Relaxed structures from a DFT study of Cl substituting for Al at the Σ11 (113)[1-10] symmetric tilt grain boundary in L12 Al3Sc

They can include metastable forms and reference structures, such as a clean host or a free molecule. Learned potentials proposed many of the starting structures, and made any amorphous part.

A slab (Al131ClSc44), relaxed in r2SCAN with the first 24 atoms held:
176
Lattice="11.5587 0 0 -2.8897 9.5839 0 0 0 39.16" pbc="T T F"
Sc -1.445 7.403 18.724
Sc 4.334 7.403 18.724
Al -0.007 2.579 18.839
Al 2.896 2.579 18.839
Al 5.773 2.579 18.839
Al 8.675 2.579 18.839
Al 1.444 7.412 18.81
Al 7.224 7.412 18.81
Al 4.334 4.71 20.189
Al 10.114 4.71 20.189
Sc 1.444 4.84 20.193
Sc 7.224 4.84 20.193
Al 0.034 9.574 20.193
Al 2.855 9.574 20.193
Al 5.814 9.574 20.193
Al 8.635 9.574 20.193
Al -0.008 2.581 21.546
Al 2.897 2.581 21.546
Al 5.772 2.581 21.546
Al 8.677 2.581 21.546
Al 1.444 7.412 21.581
Al 7.224 7.412 21.581
Sc -1.445 7.401 21.663
Sc 4.334 7.401 21.663
Sc 1.391 4.771 6.535
Sc 7.277 4.768 6.537
Al 2.954 0.002 6.583
Al 11.501 0.006 6.585
Al -1.446 5.016 6.554
Al 2.794 9.555 6.583
Al 5.873 9.556 6.585
Al 7.214 2.13 7.544
Al 1.458 2.15 7.572
Al 2.874 6.981 7.639
Al 5.799 6.987 7.641
Sc 4.336 2.211 7.72
Sc 10.115 2.266 7.655
Al 0.013 7.012 7.657
Al 8.655 7.015 7.654
Al 2.89 4.368 8.91
Al 5.785 4.364 8.912
Al -0.009 4.375 8.954
Al 8.676 4.372 8.955
Sc -1.441 9.149 8.992
Al 1.449 9.129 8.981
Sc 4.333 9.124 8.969
Al 7.222 9.153 8.982
Al 8.657 1.757 10.149
Al -1.444 6.528 10.135
Al 4.336 6.532 10.148
Al 0.01 1.767 10.155
Al 2.877 1.762 10.166
Al 5.797 1.752 10.162
Sc 1.451 6.518 10.227
Sc 7.219 6.52 10.226
Al 1.448 3.925 11.424
Sc 4.339 3.934 11.402
Al 7.222 3.923 11.42
Sc 10.112 3.925 11.425
Al -0.001 8.705 11.429
Al 2.902 8.708 11.43
Al 5.773 8.711 11.427
Al 8.671 8.709 11.425
Sc 1.443 1.313 12.645
Al 4.336 1.319 12.645
Al 10.113 1.315 12.646
Sc 7.227 1.319 12.651
Al -0.002 6.094 12.67
Al 2.896 6.096 12.669
Al 5.776 6.098 12.67
Al 8.673 6.096 12.669
Al -0.002 3.49 13.894
Al 2.895 3.491 13.888
Al 5.775 3.493 13.889
Al 8.672 3.491 13.896
Al -1.444 8.282 13.894
Sc 1.446 8.285 13.886
Al 4.336 8.283 13.892
Sc 7.224 8.286 13.885
Al 0.002 0.882 15.121
Al 2.887 0.882 15.119
Al 5.781 0.883 15.12
Al 8.668 0.882 15.122
Al 1.446 5.67 15.144
Al 7.224 5.67 15.144
Sc -1.444 5.662 15.162
Sc 4.335 5.664 15.161
Al 0.002 7.85 16.343
Al 5.782 7.85 16.344
Al 8.667 7.849 16.344
Al 2.887 7.85 16.342
Sc 1.446 3.051 16.357
Al 4.335 3.053 16.383
Sc 7.224 3.052 16.358
Al 10.114 3.051 16.387
Sc 4.334 0.419 17.574
Sc 10.114 0.418 17.576
Al 1.445 0.47 17.633
Al 7.224 0.47 17.635
Al 0.01 5.195 17.64
Al 2.881 5.196 17.641
Al 5.788 5.196 17.64
Al 8.659 5.196 17.641
Al 0.009 5.197 22.746
Al 2.88 5.197 22.746
Al 5.788 5.197 22.746
Al 8.659 5.197 22.745
Sc 4.335 0.419 22.806
Sc 10.114 0.42 22.806
Al 1.444 0.47 22.754
Al 7.224 0.47 22.754
Sc 1.446 3.052 24.021
Al 4.335 3.052 24.007
Sc 7.223 3.052 24.022
Al 10.114 3.052 24.008
Al 5.78 7.855 24.05
Al 8.668 7.855 24.049
Al 0.001 7.855 24.051
Al 2.888 7.855 24.05
Sc -1.445 5.668 25.232
Al 1.445 5.675 25.228
Sc 4.334 5.667 25.231
Al 7.224 5.675 25.227
Al 0.005 0.88 25.262
Al 2.885 0.879 25.265
Al 5.783 0.879 25.264
Al 8.665 0.88 25.262
Al 0.006 3.493 26.489
Al 2.884 3.492 26.494
Al 5.784 3.492 26.493
Al 8.665 3.492 26.489
Al -1.444 8.28 26.522
Sc 1.445 8.294 26.513
Al 4.335 8.28 26.521
Sc 7.224 8.292 26.509
Sc 1.447 1.319 27.74
Al 4.334 1.319 27.733
Sc 7.223 1.319 27.74
Al 10.114 1.321 27.715
Al 0.009 6.091 27.718
Al 2.882 6.091 27.717
Al 5.788 6.09 27.716
Al 8.661 6.089 27.717
Sc 4.334 3.908 28.931
Sc 10.113 3.91 28.933
Al 1.446 3.898 29.043
Al 7.223 3.896 29.044
Al 0.015 8.736 29.007
Al 2.876 8.733 29.008
Al 5.791 8.729 28.998
Al 8.655 8.731 28.999
Al -1.444 6.544 30.148
Al 4.334 6.533 30.149
Al -0.004 1.754 30.209
Al 8.671 1.75 30.212
Sc 1.445 6.51 30.169
Sc 7.225 6.509 30.169
Al 2.904 1.759 30.258
Al 5.766 1.756 30.258
Al -0.028 4.387 31.534
Al 2.913 4.369 31.527
Al 5.757 4.364 31.527
Al 8.695 4.383 31.533
Sc -1.456 9.216 31.482
Sc 4.346 9.203 31.483
Al 1.446 9.089 31.589
Al 7.224 9.067 31.598
Al 7.263 2.349 32.583
Al 1.407 2.356 32.582
Al 2.974 6.939 32.555
Al 5.692 6.928 32.558
Al 8.759 6.943 32.555
Al -0.087 6.955 32.556
Sc 10.114 2.107 32.669
Sc 4.333 2.114 32.894
Cl 4.334 2.096 35.201
